Relaxed crystal structures

MgVCrCuZnSn (P4/mmm), relaxed in r2SCAN:
{"group": "P4/mmm", "cell": {"a": 3.152, "c": 19.321}, "sites": [["Mg", "2g", 0, 0, 0.15], ["V", "2h", 0.5, 0.5, 0.4222], ["Cr", "2g", 0, 0, 0.3583], ["Cu", "2h", 0.5, 0.5, 0.0663], ["Zn", "1a", 0, 0, 0], ["Zn", "1b", 0, 0, 0.5], ["Sn", "2h", 0.5, 0.5, 0.2682]]}

MgVCrCuZnSn (Cmcm), relaxed in r2SCAN:
{"group": "Cmcm", "cell": {"a": 4.403, "b": 40.581, "c": 4.388}, "sites": [["Cr", "4c", 0, 0.0192, 0.25], ["Cr", "4c", 0, 0.4809, 0.25], ["V", "4c", 0, 0.9485, 0.25], ["V", "4c", 0, 0.5522, 0.25], ["Zn", "4c", 0, 0.0875, 0.25], ["Zn", "4c", 0, 0.4105, 0.25], ["Mg", "4c", 0, 0.8653, 0.25], ["Sn", "4c", 0, 0.6347, 0.25], ["Cu", "4c", 0, 0.173, 0.25], ["Sn", "4c", 0, 0.7902, 0.25], ["Mg", "4c", 0, 0.7099, 0.25], ["Cu", "4c", 0, 0.2507, 0.25]]}

VCrSn (P4/nmm), relaxed in r2SCAN:
{"group": "P4/nmm", "origin": 2, "cell": {"a": 3.414, "c": 8.707}, "sites": [["V", "2c", 0.25, 0.25, 0.0768], ["Sn", "2c", 0.25, 0.25, 0.7532], ["Cr", "2c", 0.25, 0.25, 0.4258]]}

VCrZn (P4/nmm), relaxed in r2SCAN:
{"group": "P4/nmm", "origin": 2, "cell": {"a": 3.061, "c": 8.831}, "sites": [["V", "2c", 0.25, 0.25, 0.0769], ["Zn", "2c", 0.25, 0.25, 0.7473], ["Cr", "2c", 0.25, 0.25, 0.4258]]}

MgVCrCuZnSn (P1), relaxed in r2SCAN:
{"group": "P1", "cell": {"a": 5.192, "b": 5.243, "c": 12.507, "alpha": 89.56, "beta": 89.87, "gamma": 60.35}, "sites": [["Mg", "1a", 0, 0, 0], ["Mg", "1a", 0.0041, 0.9997, 0.7654], ["Mg", "1a", 0.3349, 0.3344, 0.0755], ["V", "1a", 0.1729, 0.1604, 0.5491], ["V", "1a", 0.1835, 0.6702, 0.5516], ["V", "1a", 0.6656, 0.1751, 0.5497], ["Cr", "1a", 0.317, 0.8507, 0.2094], ["Cr", "1a", 0.8334, 0.8125, 0.2153], ["Cr", "1a", 0.8653, 0.3338, 0.2137], ["Cu", "1a", 0.0005, 0.4998, 0.8815], ["Cu", "1a", 0.502, 0.4993, 0.8811], ["Cu", "1a", 0.5025, 0.9993, 0.8821], ["Zn", "1a", 0.0008, 0.9964, 0.3802], ["Zn", "1a", 0.3353, 0.3322, 0.726], ["Zn", "1a", 0.665, 0.6629, 0.0392], ["Sn", "1a", 0.3551, 0.3308, 0.3266], ["Sn", "1a", 0.6704, 0.6692, 0.4323], ["Sn", "1a", 0.671, 0.667, 0.6813]]}

MgVCrCuZnSn (Cmcm), relaxed in r2SCAN:
{"group": "Cmcm", "cell": {"a": 4.266, "b": 131.085, "c": 4.262}, "sites": [["Cr", "4c", 0, 0.0057, 0.25], ["Cr", "4c", 0, 0.4943, 0.25], ["Cr", "4c", 0, 0.9832, 0.25], ["Cr", "4c", 0, 0.5168, 0.25], ["Cr", "4c", 0, 0.0283, 0.25], ["Cr", "4c", 0, 0.4717, 0.25], ["V", "4c", 0, 0.9609, 0.25], ["V", "4c", 0, 0.5391, 0.25], ["Zn", "4c", 0, 0.051, 0.25], ["Zn", "4c", 0, 0.449, 0.25], ["V", "4c", 0, 0.9362, 0.25], ["V", "4c", 0, 0.5638, 0.25], ["Zn", "4c", 0, 0.0764, 0.25], ["Zn", "4c", 0, 0.4236, 0.25], ["V", "4c", 0, 0.9107, 0.25], ["V", "4c", 0, 0.5894, 0.25], ["Zn", "4c", 0, 0.1019, 0.25], ["Zn", "4c", 0, 0.3975, 0.25], ["Mg", "4c", 0, 0.8827, 0.25], ["Sn", "4c", 0, 0.6172, 0.25], ["Cu", "4c", 0, 0.1292, 0.25], ["Sn", "4c", 0, 0.859, 0.25], ["Mg", "4c", 0, 0.6415, 0.25], ["Cu", "4c", 0, 0.3469, 0.25], ["Mg", "4c", 0, 0.8348, 0.25], ["Sn", "4c", 0, 0.6652, 0.25], ["Cu", "4c", 0, 0.1772, 0.25], ["Sn", "4c", 0, 0.8108, 0.25], ["Mg", "4c", 0, 0.6892, 0.25], ["Cu", "4c", 0, 0.2987, 0.25], ["Mg", "4c", 0, 0.7869, 0.25], ["Sn", "4c", 0, 0.7133, 0.25], ["Cu", "4c", 0, 0.2252, 0.25], ["Sn", "4c", 0, 0.7628, 0.25], ["Mg", "4c", 0, 0.7368, 0.25], ["Cu", "4c", 0, 0.2502, 0.25]]}

MgVCrCuZnSn (C2/m), relaxed in r2SCAN:
{"group": "C2/m", "cell": {"a": 8.716, "b": 4.878, "c": 18.137, "beta": 89.78}, "sites": [["Zn", "2a", 0, 0, 0], ["Mg", "4i", 0.3358, 0, 0.0286], ["Zn", "4i", 0.8286, 0, 0.1116], ["Cu", "8j", 0.5853, 0.2459, 0.1119], ["Mg", "4i", 0.3369, 0, 0.1963], ["Cr", "4i", 0.6795, 0, 0.2474], ["Sn", "4i", 0.0085, 0, 0.2413], ["Sn", "4i", 0.499, 0, 0.3748], ["V", "4i", 0.828, 0, 0.3756], ["V", "4i", 0.1729, 0, 0.3731], ["Zn", "2c", 0, 0, 0.5], ["Cr", "4i", 0.3153, 0, 0.4993]]}

Cr2Sn (Fmmm), relaxed in r2SCAN:
{"group": "Fmmm", "cell": {"a": 4.865, "b": 5.158, "c": 8.613}, "sites": [["Cr", "8i", 0, 0, 0.3357], ["Sn", "4a", 0, 0, 0]]}

MgVCrCuZnSn (C2/m), relaxed in r2SCAN:
{"group": "C2/m", "cell": {"a": 8.677, "b": 4.931, "c": 54.03, "beta": 93.05}, "sites": [["Zn", "2a", 0, 0, 0], ["Mg", "4i", 0.3385, 0, 0.0097], ["Zn", "4i", 0.8455, 0, 0.0379], ["Cu", "8j", 0.5953, 0.2501, 0.0379], ["Mg", "4i", 0.3521, 0, 0.0661], ["Zn", "4i", 0.691, 0, 0.0758], ["Mg", "4i", 0.0291, 0, 0.0854], ["Zn", "4i", 0.5361, 0, 0.1138], ["Cu", "8j", 0.2858, 0.2496, 0.1137], ["Mg", "4i", 0.0423, 0, 0.1415], ["Zn", "4i", 0.3823, 0, 0.1518], ["Mg", "4i", 0.7198, 0, 0.1608], ["Zn", "4i", 0.222, 0, 0.189], ["Cu", "8j", 0.9784, 0.2453, 0.1892], ["Mg", "4i", 0.7399, 0, 0.2167], ["Cr", "4i", 0.0876, 0, 0.2346], ["Sn", "4i", 0.4169, 0, 0.2327], ["Sn", "4i", 0.9218, 0, 0.2774], ["V", "4i", 0.2504, 0, 0.2783], ["V", "4i", 0.5984, 0, 0.2772], ["Sn", "4i", 0.4414, 0, 0.3212], ["V", "4i", 0.7627, 0, 0.3215], ["V", "4i", 0.1179, 0, 0.3217], ["Sn", "4i", 0.9548, 0, 0.3648], ["V", "4i", 0.2813, 0, 0.3654], ["V", "4i", 0.6291, 0, 0.3653], ["Sn", "4i", 0.4705, 0, 0.411], ["Cr", "4i", 0.8002, 0, 0.4095], ["Cr", "4i", 0.1398, 0, 0.4095], ["Sn", "4i", 0.9854, 0, 0.4561], ["Cr", "4i", 0.3169, 0, 0.4571], ["Cr", "4i", 0.6546, 0, 0.4571], ["Zn", "2d", 0.5, 0, 0.5], ["Cr", "4i", 0.8224, 0, 0.5]]}

MgVCrCuZnSn (Cm), relaxed in r2SCAN:
{"group": "Cm", "cell": {"a": 8.994, "b": 4.807, "c": 17.719, "beta": 89.86}, "sites": [["Zn", "2a", 0, 0, 0], ["Mg", "2a", 0.3339, 0, 0.0289], ["Mg", "2a", 0.6603, 0, 0.9705], ["Zn", "2a", 0.8254, 0, 0.1108], ["Zn", "2a", 0.1697, 0, 0.8862], ["Cu", "4b", 0.5812, 0.2466, 0.117], ["Cu", "4b", 0.4115, 0.2472, 0.8857], ["Mg", "2a", 0.3223, 0, 0.2018], ["Mg", "2a", 0.6641, 0, 0.7945], ["Zn", "2a", 0.6709, 0, 0.243], ["Cr", "2a", 0.3222, 0, 0.7507], ["Sn", "2a", -0.0045, 0, 0.2458], ["Sn", "2a", 0.9925, 0, 0.7544], ["Sn", "2a", 0.4939, 0, 0.3794], ["Sn", "2a", 0.4954, 0, 0.6201], ["V", "2a", 0.8199, 0, 0.3773], ["V", "2a", 0.1709, 0, 0.6228], ["V", "2a", 0.1734, 0, 0.3738], ["V", "2a", 0.8171, 0, 0.622], ["Cr", "2a", -0.0062, 0, 0.4997], ["Cr", "2a", 0.3122, 0, 0.4991], ["Cr", "2a", 0.6757, 0, 0.4992]]}

Mg4V4Cr5Cu4Zn3Sn4 (C2/m), relaxed in r2SCAN:
{"group": "C2/m", "cell": {"a": 8.984, "b": 4.806, "c": 17.764, "beta": 89.53}, "sites": [["Zn", "2a", 0, 0, 0], ["Mg", "4i", 0.3367, 0, 0.0291], ["Zn", "4i", 0.8284, 0, 0.1133], ["Cu", "8j", 0.5856, 0.2468, 0.1143], ["Mg", "4i", 0.3339, 0, 0.2049], ["Cr", "4i", 0.6749, 0, 0.2485], ["Sn", "4i", 0.0046, 0, 0.2453], ["Sn", "4i", 0.5011, 0, 0.3796], ["V", "4i", 0.8255, 0, 0.3766], ["V", "4i", 0.1788, 0, 0.3772], ["Cr", "2c", 0, 0, 0.5], ["Cr", "4i", 0.3186, 0, 0.4995]]}

MgVCrCuZnSn (Cm), relaxed in r2SCAN:
{"group": "Cm", "cell": {"a": 8.692, "b": 4.894, "c": 54.552, "beta": 93.08}, "sites": [["Zn", "2a", 0, 0, 0], ["Mg", "2a", 0.3382, 0, 0.0096], ["Mg", "2a", 0.661, 0, 0.9904], ["Zn", "2a", 0.8459, 0, 0.0376], ["Zn", "2a", 0.1534, 0, 0.9624], ["Cu", "4b", 0.5956, 0.2499, 0.0377], ["Cu", "4b", 0.4036, 0.2502, 0.9623], ["Mg", "2a", 0.3533, 0, 0.0657], ["Mg", "2a", 0.6463, 0, 0.9344], ["Zn", "2a", 0.6922, 0, 0.0753], ["Zn", "2a", 0.3068, 0, 0.9247], ["Mg", "2a", 0.0305, 0, 0.0848], ["Mg", "2a", 0.9692, 0, 0.9152], ["Zn", "2a", 0.5384, 0, 0.113], ["Zn", "2a", 0.4619, 0, 0.8872], ["Cu", "4b", 0.2881, 0.2496, 0.1129], ["Cu", "4b", 0.7121, 0.2497, 0.887], ["Mg", "2a", 0.0451, 0, 0.1405], ["Mg", "2a", 0.9545, 0, 0.8595], ["Zn", "2a", 0.3852, 0, 0.1507], ["Zn", "2a", 0.6145, 0, 0.8493], ["Mg", "2a", 0.7228, 0, 0.1597], ["Mg", "2a", 0.2763, 0, 0.8404], ["Zn", "2a", 0.2258, 0, 0.1877], ["Zn", "2a", 0.7727, 0, 0.8119], ["Cu", "4b", 0.982, 0.2456, 0.1878], ["Cu", "4b", 0.0166, 0.2465, 0.8122], ["Mg", "2a", 0.7438, 0, 0.2155], ["Mg", "2a", 0.2579, 0, 0.7855], ["Cr", "2a", 0.0924, 0, 0.2328], ["Cr", "2a", 0.918, 0, 0.7674], ["Sn", "2a", 0.4208, 0, 0.2311], ["Sn", "2a", 0.5845, 0, 0.7673], ["Sn", "2a", 0.9285, 0, 0.2755], ["V", "2a", 0.2563, 0, 0.2758], ["V", "2a", 0.6045, 0, 0.2747], ["Sn", "2a", 0.4471, 0, 0.3188], ["V", "2a", 0.7684, 0, 0.3186], ["V", "2a", 0.1235, 0, 0.3188], ["Sn", "2a", 0.9608, 0, 0.3622], ["V", "2a", 0.2839, 0, 0.3621], ["V", "2a", 0.638, 0, 0.3621], ["Sn", "2a", 0.4757, 0, 0.4056], ["V", "2a", 0.7984, 0, 0.4054], ["V", "2a", 0.1527, 0, 0.4054], ["Sn", "2a", 0.9902, 0, 0.4488], ["V", "2a", 0.3131, 0, 0.449], ["V", "2a", 0.6675, 0, 0.449], ["Sn", "2a", 0.5047, 0, 0.4924], ["V", "2a", 0.8301, 0, 0.4923], ["V", "2a", 0.1798, 0, 0.4922], ["Zn", "2a", 0.019, 0, 0.5336], ["Cr", "2a", 0.3393, 0, 0.5346], ["Cr", "2a", 0.6985, 0, 0.5345], ["Sn", "2a", 0.5331, 0, 0.5779], ["Cr", "2a", 0.8634, 0, 0.576], ["Cr", "2a", 0.2033, 0, 0.5763], ["Sn", "2a", 0.0525, 0, 0.6246], ["Cr", "2a", 0.3792, 0, 0.6234], ["Cr", "2a", 0.7231, 0, 0.6217], ["Sn", "2a", 0.5708, 0, 0.669], ["Cr", "2a", 0.9049, 0, 0.6712], ["Cr", "2a", 0.2475, 0, 0.6785], ["Sn", "2a", -0.2243, 0, 0.7178], ["Cr", "2a", 0.4395, 0, 0.7195], ["Cr", "2a", 0.6113, 0.5, 0.7309]]}

MgVCrCuZnSn (R-3m), relaxed in r2SCAN:
{"group": "R-3m", "cell": {"a": 4.264, "c": 150.794}, "sites": [["Mg", "6c", 0, 0, 0.0644], ["Mg", "6c", 0, 0, 0.293], ["Mg", "6c", 0, 0, 0.3503], ["Mg", "6c", 0, 0, 0.4212], ["V", "6c", 0, 0, 0.1356], ["V", "6c", 0, 0, 0.2035], ["V", "6c", 0, 0, 0.4578], ["V", "6c", 0, 0, 0.4916], ["Cr", "6c", 0, 0, 0.1528], ["Cr", "6c", 0, 0, 0.1694], ["Cr", "6c", 0, 0, 0.1862], ["Cr", "6c", 0, 0, 0.4749], ["Cu", "6c", 0, 0, 0.0464], ["Cu", "6c", 0, 0, 0.2377], ["Cu", "6c", 0, 0, 0.311], ["Cu", "6c", 0, 0, 0.4038], ["Zn", "6c", 0, 0, 0.0992], ["Zn", "6c", 0, 0, 0.1182], ["Zn", "6c", 0, 0, 0.2209], ["Zn", "6c", 0, 0, 0.4392], ["Sn", "6c", 0, 0, 0.0286], ["Sn", "6c", 0, 0, 0.2564], ["Sn", "6c", 0, 0, 0.3286], ["Sn", "6c", 0, 0, 0.3861]]}
